Relaxed crystal structures

Tb2(CN2)3 (C2/m), relaxed in r2SCAN:
{"group": "C2/m", "cell": {"a": 14.344, "b": 3.798, "c": 5.229, "beta": 95.92}, "sites": [["Tb", "4i", 0.1342, 0, 0.571], ["C", "2a", 0, 0, 0], ["C", "4i", 0.3283, 0, 0.9052], ["N", "4i", 0.0118, 0, 0.2349], ["N", "4i", 0.3101, 0, 0.6682], ["N", "4i", 0.3432, 0, 0.1368]]}

ZnPt(CN)4 (P42/mcm), relaxed in r2SCAN:
{"group": "P4_2/mcm", "cell": {"a": 5.357, "c": 13.429}, "sites": [["Zn", "2b", 0, 0, 0.25], ["Pt", "2c", 0.5, 0.5, 0], ["C", "8o", 0.3154, 0.3154, 0.1033], ["N", "8o", 0.2055, 0.2055, 0.1631]]}

Tb2(CN2)3 (R-3c), relaxed in r2SCAN:
{"group": "R-3c", "cell": {"a": 6.498, "c": 29.779}, "sites": [["Tb", "12c", 0, 0, 0.1632], ["C", "18e", 0.2906, 0, 0.25], ["N", "36f", 0.0074, 0.4171, 0.9551]]}
